Relaxed structures from a DFT study of AlCpCl adsorbed on Al-terminated Al3Ta(110)

They can include metastable forms and reference structures, such as a clean host or a free molecule. Learned potentials proposed many of the starting structures, and made any amorphous part.

A slab (Al67C5ClH5Ta18), relaxed in rev-vdW-DF2 with the first 48 atoms held:
96
Lattice="10.8783 0 0 -2.7196 12.8247 0 0 0 25" pbc="T T F"
Al 1.36 2.138 6
Al 4.079 2.138 6
Al 6.799 2.138 6
Al 9.518 2.138 6
Al -1.36 6.412 6
Al 1.36 6.412 6
Al 4.079 6.412 6
Al 6.799 6.412 6
Al -1.36 10.687 6
Al 1.36 10.687 6
Al 4.079 10.687 6
Al 6.799 10.687 6
Al 0 0 7.36
Ta 2.72 0 7.36
Al 5.439 0 7.36
Ta 8.159 0 7.36
Ta 0 4.275 7.36
Al 2.72 4.275 7.36
Ta 5.439 4.275 7.36
Al 8.159 4.275 7.36
Al 0 8.55 7.36
Ta 2.72 8.55 7.36
Al 5.439 8.55 7.36
Ta 8.159 8.55 7.36
Al 1.36 2.138 8.72
Al 4.079 2.138 8.72
Al 6.799 2.138 8.72
Al 9.518 2.138 8.72
Al -1.36 6.412 8.72
Al 1.36 6.412 8.72
Al 4.079 6.412 8.72
Al 6.799 6.412 8.72
Al -1.36 10.687 8.72
Al 1.36 10.687 8.72
Al 4.079 10.687 8.72
Al 6.799 10.687 8.72
Ta 0 0 10.079
Al 2.72 0 10.079
Ta 5.439 0 10.079
Al 8.159 0 10.079
Al 0 4.275 10.079
Ta 2.72 4.275 10.079
Al 5.439 4.275 10.079
Ta 8.159 4.275 10.079
Ta 0 8.55 10.079
Al 2.72 8.55 10.079
Ta 5.439 8.55 10.079
Al 8.159 8.55 10.079
Al 1.359 2.139 11.412
Al 4.079 2.136 11.419
Al 6.799 2.138 11.412
Al 9.518 2.137 11.41
Al 1.358 6.411 11.411
Al 4.078 6.422 11.406
Al 6.799 6.411 11.414
Al 9.517 6.407 11.4
Al -1.356 10.689 11.418
Al 1.358 10.685 11.403
Al 4.08 10.692 11.405
Al 6.8 10.691 11.403
Ta 2.72 -0.001 12.782
Ta -0.012 4.275 12.774
Ta 5.435 4.273 12.783
Ta 8.16 8.547 12.784
Ta 5.447 12.823 12.772
Ta 2.717 8.565 12.868
Al 0.006 0.013 12.997
Al 5.445 0.008 12.99
Al 2.715 4.264 13.017
Al 8.146 4.259 12.998
Al -0.019 8.519 13.001
Al 5.462 8.571 12.978
Al 9.516 2.138 14.045
Al 4.118 6.373 14.027
Al 9.476 6.384 14.023
Al 1.315 10.732 14.045
Al 6.824 10.711 14.025
Al 1.357 2.143 14.055
Al 4.08 2.133 14.063
Al 6.799 2.133 14.055
Al 1.293 6.316 14.1
Al 6.801 6.41 14.059
Al -1.37 10.692 14.056
Al 4.127 10.737 14.078
Al 2.588 8.44 15.473
H 4.05 12.428 16.226
Cl 1.395 6.753 16.532
C 3.581 11.493 16.529
H 1.417 12.069 16.656
H 5.326 10.132 16.817
C 4.25 10.299 16.84
C 2.186 11.306 16.772
C 1.989 10.005 17.247
C 3.276 9.331 17.266
H 1.045 9.576 17.582
H 3.505 8.45 17.868

A slab (Al67C5ClH5Ta18), relaxed in rev-vdW-DF2 with the first 48 atoms held:
96
Lattice="10.8783 0 0 -2.7196 12.8247 0 0 0 25" pbc="T T F"
Al 1.36 2.138 6
Al 4.079 2.138 6
Al 6.799 2.138 6
Al 9.518 2.138 6
Al -1.36 6.412 6
Al 1.36 6.412 6
Al 4.079 6.412 6
Al 6.799 6.412 6
Al -1.36 10.687 6
Al 1.36 10.687 6
Al 4.079 10.687 6
Al 6.799 10.687 6
Al 0 0 7.36
Ta 2.72 0 7.36
Al 5.439 0 7.36
Ta 8.159 0 7.36
Ta 0 4.275 7.36
Al 2.72 4.275 7.36
Ta 5.439 4.275 7.36
Al 8.159 4.275 7.36
Al 0 8.55 7.36
Ta 2.72 8.55 7.36
Al 5.439 8.55 7.36
Ta 8.159 8.55 7.36
Al 1.36 2.138 8.72
Al 4.079 2.138 8.72
Al 6.799 2.138 8.72
Al 9.518 2.138 8.72
Al -1.36 6.412 8.72
Al 1.36 6.412 8.72
Al 4.079 6.412 8.72
Al 6.799 6.412 8.72
Al -1.36 10.687 8.72
Al 1.36 10.687 8.72
Al 4.079 10.687 8.72
Al 6.799 10.687 8.72
Ta 0 0 10.079
Al 2.72 0 10.079
Ta 5.439 0 10.079
Al 8.159 0 10.079
Al 0 4.275 10.079
Ta 2.72 4.275 10.079
Al 5.439 4.275 10.079
Ta 8.159 4.275 10.079
Ta 0 8.55 10.079
Al 2.72 8.55 10.079
Ta 5.439 8.55 10.079
Al 8.159 8.55 10.079
Al 1.356 2.138 11.414
Al 4.08 2.136 11.415
Al 6.802 2.138 11.413
Al 9.517 2.137 11.411
Al -1.357 6.41 11.418
Al 1.359 6.414 11.403
Al 4.081 6.408 11.404
Al 6.799 6.41 11.404
Al -1.361 10.692 11.401
Al 1.357 10.688 11.409
Al 4.077 10.678 11.405
Al 6.799 10.689 11.414
Ta 8.155 0.004 12.783
Ta 0 4.273 12.783
Ta 5.448 4.279 12.772
Ta 8.161 8.553 12.784
Ta -0.012 12.823 12.776
Ta 2.717 8.535 12.867
Al 5.434 0.011 13.017
Al 10.866 0.015 12.999
Al 2.727 4.266 12.992
Al 8.164 4.263 12.995
Al 5.462 8.531 12.979
Al -0.019 8.579 13
Al 1.315 6.365 14.045
Al 6.825 6.389 14.025
Al -1.404 10.714 14.022
Al 4.119 10.728 14.025
Al 1.364 2.134 14.055
Al 4.077 2.133 14.056
Al 6.792 2.144 14.052
Al 9.518 2.141 14.052
Al 4.125 6.365 14.076
Al 9.51 6.407 14.057
Al 6.8 10.691 14.059
Al 1.296 10.781 14.097
Al 2.584 8.656 15.473
H 4.049 4.674 16.227
C 3.583 5.611 16.53
Cl 1.398 10.349 16.53
H 1.417 5.04 16.66
C 2.189 5.8 16.775
C 4.255 6.803 16.84
H 5.331 6.968 16.814
C 1.995 7.103 17.25
C 3.284 7.773 17.267
H 1.053 7.533 17.587
H 3.515 8.657 17.864

A slab (Al67C5ClH5Ta18), relaxed in rev-vdW-DF2 with the first 48 atoms held:
96
Lattice="10.8783 0 0 -2.7196 12.8247 0 0 0 25" pbc="T T F"
Al 1.36 2.138 6
Al 4.079 2.138 6
Al 6.799 2.138 6
Al 9.518 2.138 6
Al -1.36 6.412 6
Al 1.36 6.412 6
Al 4.079 6.412 6
Al 6.799 6.412 6
Al -1.36 10.687 6
Al 1.36 10.687 6
Al 4.079 10.687 6
Al 6.799 10.687 6
Al 0 0 7.36
Ta 2.72 0 7.36
Al 5.439 0 7.36
Ta 8.159 0 7.36
Ta 0 4.275 7.36
Al 2.72 4.275 7.36
Ta 5.439 4.275 7.36
Al 8.159 4.275 7.36
Al 0 8.55 7.36
Ta 2.72 8.55 7.36
Al 5.439 8.55 7.36
Ta 8.159 8.55 7.36
Al 1.36 2.138 8.72
Al 4.079 2.138 8.72
Al 6.799 2.138 8.72
Al 9.518 2.138 8.72
Al -1.36 6.412 8.72
Al 1.36 6.412 8.72
Al 4.079 6.412 8.72
Al 6.799 6.412 8.72
Al -1.36 10.687 8.72
Al 1.36 10.687 8.72
Al 4.079 10.687 8.72
Al 6.799 10.687 8.72
Ta 0 0 10.079
Al 2.72 0 10.079
Ta 5.439 0 10.079
Al 8.159 0 10.079
Al 0 4.275 10.079
Ta 2.72 4.275 10.079
Al 5.439 4.275 10.079
Ta 8.159 4.275 10.079
Ta 0 8.55 10.079
Al 2.72 8.55 10.079
Ta 5.439 8.55 10.079
Al 8.159 8.55 10.079
Al 1.357 2.137 11.413
Al 4.078 2.139 11.415
Al 6.802 2.137 11.414
Al 9.52 2.138 11.411
Al -1.36 6.411 11.414
Al 1.362 6.421 11.405
Al 4.082 6.411 11.409
Al 6.8 6.407 11.401
Al -1.36 10.69 11.404
Al 1.358 10.692 11.404
Al 4.08 10.686 11.403
Al 6.796 10.689 11.419
Ta 8.159 0.002 12.783
Ta 0.004 4.271 12.783
Ta 5.452 4.277 12.776
Ta 8.157 8.546 12.784
Ta -0.008 12.821 12.772
Ta 2.722 8.565 12.867
Al 5.432 0.009 12.993
Al 10.873 0.012 12.995
Al 2.725 4.264 13.017
Al 8.171 4.26 12.999
Al 5.458 8.521 13
Al -0.022 8.569 12.979
Al 1.321 6.372 14.026
Al 6.844 6.386 14.021
Al -1.385 10.71 14.025
Al 4.125 10.735 14.046
Al 1.367 2.131 14.052
Al 4.082 2.142 14.056
Al 6.795 2.14 14.055
Al 9.519 2.133 14.052
Al 4.143 6.318 14.097
Al 9.518 6.409 14.059
Al 1.314 10.734 14.076
Al 6.808 10.693 14.057
Al 2.858 8.443 15.473
H 1.381 12.421 16.229
Cl 4.048 6.753 16.53
C 1.853 11.487 16.531
H 4.016 12.069 16.653
H 0.112 10.121 16.821
C 1.188 10.291 16.844
C 3.249 11.305 16.77
C 3.45 10.003 17.246
C 2.165 9.327 17.269
H 4.396 9.578 17.58
H 1.939 8.443 17.868

A slab (Al67C5ClH5Ta18), relaxed in rev-vdW-DF2 with the first 48 atoms held:
96
Lattice="10.8783 0 0 -2.7196 12.8247 0 0 0 25" pbc="T T F"
Al 1.36 2.138 6
Al 4.079 2.138 6
Al 6.799 2.138 6
Al 9.518 2.138 6
Al -1.36 6.412 6
Al 1.36 6.412 6
Al 4.079 6.412 6
Al 6.799 6.412 6
Al -1.36 10.687 6
Al 1.36 10.687 6
Al 4.079 10.687 6
Al 6.799 10.687 6
Al 0 0 7.36
Ta 2.72 0 7.36
Al 5.439 0 7.36
Ta 8.159 0 7.36
Ta 0 4.275 7.36
Al 2.72 4.275 7.36
Ta 5.439 4.275 7.36
Al 8.159 4.275 7.36
Al 0 8.55 7.36
Ta 2.72 8.55 7.36
Al 5.439 8.55 7.36
Ta 8.159 8.55 7.36
Al 1.36 2.138 8.72
Al 4.079 2.138 8.72
Al 6.799 2.138 8.72
Al 9.518 2.138 8.72
Al -1.36 6.412 8.72
Al 1.36 6.412 8.72
Al 4.079 6.412 8.72
Al 6.799 6.412 8.72
Al -1.36 10.687 8.72
Al 1.36 10.687 8.72
Al 4.079 10.687 8.72
Al 6.799 10.687 8.72
Ta 0 0 10.079
Al 2.72 0 10.079
Ta 5.439 0 10.079
Al 8.159 0 10.079
Al 0 4.275 10.079
Ta 2.72 4.275 10.079
Al 5.439 4.275 10.079
Ta 8.159 4.275 10.079
Ta 0 8.55 10.079
Al 2.72 8.55 10.079
Ta 5.439 8.55 10.079
Al 8.159 8.55 10.079
Al 1.363 2.138 11.413
Al 4.078 2.137 11.411
Al 6.796 2.138 11.414
Al 9.52 2.136 11.415
Al -1.358 6.408 11.404
Al 1.36 6.41 11.403
Al 4.082 6.411 11.418
Al 6.798 6.414 11.403
Al -1.362 10.678 11.405
Al 1.36 10.689 11.414
Al 4.078 10.692 11.401
Al 6.797 10.688 11.409
Ta 2.716 0.004 12.782
Ta 0.008 4.279 12.772
Ta 5.439 4.273 12.783
Ta 2.722 8.553 12.784
Ta 5.427 12.823 12.776
Ta 8.156 8.535 12.868
Al 5.428 0.015 12.999
Al 10.873 0.011 13.017
Al 2.725 4.263 12.996
Al 8.166 4.266 12.993
Al 0.022 8.531 12.979
Al 5.42 8.579 13.001
Al 1.385 6.389 14.025
Al 6.754 6.366 14.045
Al -1.32 10.728 14.024
Al 4.035 10.714 14.022
Al 1.353 2.144 14.052
Al 4.079 2.141 14.052
Al 6.803 2.134 14.055
Al 9.517 2.133 14.056
Al -1.314 6.366 14.076
Al 4.07 6.407 14.057
Al 1.361 10.691 14.059
Al 6.736 10.782 14.098
Al 8.028 8.658 15.474
H 9.462 4.666 16.229
C 9.007 5.608 16.533
Cl 6.848 10.356 16.531
H 6.837 5.06 16.675
C 7.617 5.813 16.784
C -1.185 6.795 16.837
H -0.107 6.947 16.807
C 7.439 7.119 17.257
C 8.735 7.775 17.266
H 6.504 7.559 17.598
H 8.978 8.659 17.859

A slab (Al67C5ClH5Ta18), relaxed in rev-vdW-DF2 with the first 48 atoms held:
96
Lattice="10.8783 0 0 -2.7196 12.8247 0 0 0 25" pbc="T T F"
Al 1.36 2.138 6
Al 4.079 2.138 6
Al 6.799 2.138 6
Al 9.518 2.138 6
Al -1.36 6.412 6
Al 1.36 6.412 6
Al 4.079 6.412 6
Al 6.799 6.412 6
Al -1.36 10.687 6
Al 1.36 10.687 6
Al 4.079 10.687 6
Al 6.799 10.687 6
Al 0 0 7.36
Ta 2.72 0 7.36
Al 5.439 0 7.36
Ta 8.159 0 7.36
Ta 0 4.275 7.36
Al 2.72 4.275 7.36
Ta 5.439 4.275 7.36
Al 8.159 4.275 7.36
Al 0 8.55 7.36
Ta 2.72 8.55 7.36
Al 5.439 8.55 7.36
Ta 8.159 8.55 7.36
Al 1.36 2.138 8.72
Al 4.079 2.138 8.72
Al 6.799 2.138 8.72
Al 9.518 2.138 8.72
Al -1.36 6.412 8.72
Al 1.36 6.412 8.72
Al 4.079 6.412 8.72
Al 6.799 6.412 8.72
Al -1.36 10.687 8.72
Al 1.36 10.687 8.72
Al 4.079 10.687 8.72
Al 6.799 10.687 8.72
Ta 0 0 10.079
Al 2.72 0 10.079
Ta 5.439 0 10.079
Al 8.159 0 10.079
Al 0 4.275 10.079
Ta 2.72 4.275 10.079
Al 5.439 4.275 10.079
Ta 8.159 4.275 10.079
Ta 0 8.55 10.079
Al 2.72 8.55 10.079
Ta 5.439 8.55 10.079
Al 8.159 8.55 10.079
Al 1.36 2.139 11.41
Al 4.083 2.134 11.414
Al 6.801 2.138 11.413
Al 9.517 2.143 11.411
Al 4.074 6.422 11.408
Al 6.798 6.418 11.408
Al -1.357 10.682 11.412
Al 1.362 10.678 11.389
Al 4.081 10.696 11.42
Al 6.801 10.694 11.399
Al 1.356 6.406 11.455
Al 9.516 6.405 11.458
Ta -0.005 4.265 12.739
Ta 8.17 0.001 12.785
Ta 5.438 4.273 12.787
Ta 2.725 8.563 12.819
Ta 8.149 8.553 12.761
Ta 0.009 12.812 12.795
Al 0.012 0.01 13.004
Al 2.715 4.262 12.98
Al 8.166 4.311 13.026
Al -0.015 8.447 12.977
Al 5.449 8.59 12.972
Al 2.734 12.821 13.016
Al 9.531 2.155 14.041
Al 4.115 6.399 14.031
Al 6.793 6.445 14.044
Al 1.323 10.713 13.988
Al 6.841 10.7 14.02
Al 4.078 2.131 14.053
Al 6.811 2.136 14.05
Al 1.347 2.157 14.053
Al -1.367 10.646 14.055
Al 4.142 10.742 14.13
Al 1.336 6.237 14.248
Al 9.485 6.412 14.258
Al 2.697 8.597 15.482
C -0.583 6.651 16.211
C 0.952 6.472 16.252
Cl 4.025 10.229 16.513
H -1.158 5.858 16.725
C -0.815 8.01 16.724
H 1.274 5.554 16.765
H 9.071 8.461 16.798
C 1.527 7.759 16.875
C 0.339 8.63 17.086
H 0.395 9.638 17.507
H 2.126 7.606 17.791
